Relaxed crystal structures

Ru2As (Pnma), relaxed in r2SCAN:
{"group": "Pnma", "cell": {"a": 5.501, "b": 4.078, "c": 7.441}, "sites": [["Ru", "4c", 0.016, 0.25, 0.2005], ["Ru", "4c", 0.1552, 0.25, 0.574], ["As", "4c", 0.218, 0.25, 0.9014]]}

TaFeAs (Pnma), relaxed in r2SCAN:
{"group": "Pnma", "cell": {"a": 6.273, "b": 3.748, "c": 7.054}, "sites": [["Ta", "4c", 0.019, 0.25, 0.1795], ["Fe", "4c", 0.1423, 0.25, 0.5633], ["As", "4c", 0.2739, 0.25, 0.8802]]}

TaOsAs (Pnma), relaxed in r2SCAN:
{"group": "Pnma", "cell": {"a": 6.393, "b": 3.952, "c": 7.32}, "sites": [["Ta", "4c", 0.0216, 0.25, 0.1783], ["Os", "4c", 0.1435, 0.25, 0.5644], ["As", "4c", 0.2608, 0.25, 0.8796]]}

HfOsAs (Pnma), relaxed in r2SCAN:
{"group": "Pnma", "cell": {"a": 6.446, "b": 4.058, "c": 7.48}, "sites": [["Hf", "4c", 0.0226, 0.25, 0.1807], ["Os", "4c", 0.1591, 0.25, 0.5586], ["As", "4c", 0.2718, 0.25, 0.8757]]}

TaIrAs (Pnma), relaxed in r2SCAN:
{"group": "Pnma", "cell": {"a": 6.124, "b": 4.123, "c": 7.392}, "sites": [["Ta", "4c", 0.0283, 0.25, 0.1815], ["Ir", "4c", 0.1386, 0.25, 0.5713], ["As", "4c", 0.2433, 0.25, 0.8851]]}

Ta2As (Pnma), relaxed in r2SCAN:
{"group": "Pnma", "cell": {"a": 6.912, "b": 3.452, "c": 8.467}, "sites": [["Ta", "4c", 0.0278, 0.25, 0.1546], ["Ta", "4c", 0.1474, 0.25, 0.5593], ["As", "4c", 0.2666, 0.25, 0.8471]]}

TaBeAs (Pnma), relaxed in r2SCAN:
{"group": "Pnma", "cell": {"a": 6.636, "b": 3.423, "c": 7.363}, "sites": [["Ta", "4c", 0.0651, 0.25, 0.1873], ["Be", "4c", 0.1111, 0.25, 0.5674], ["As", "4c", 0.2359, 0.25, 0.8796]]}
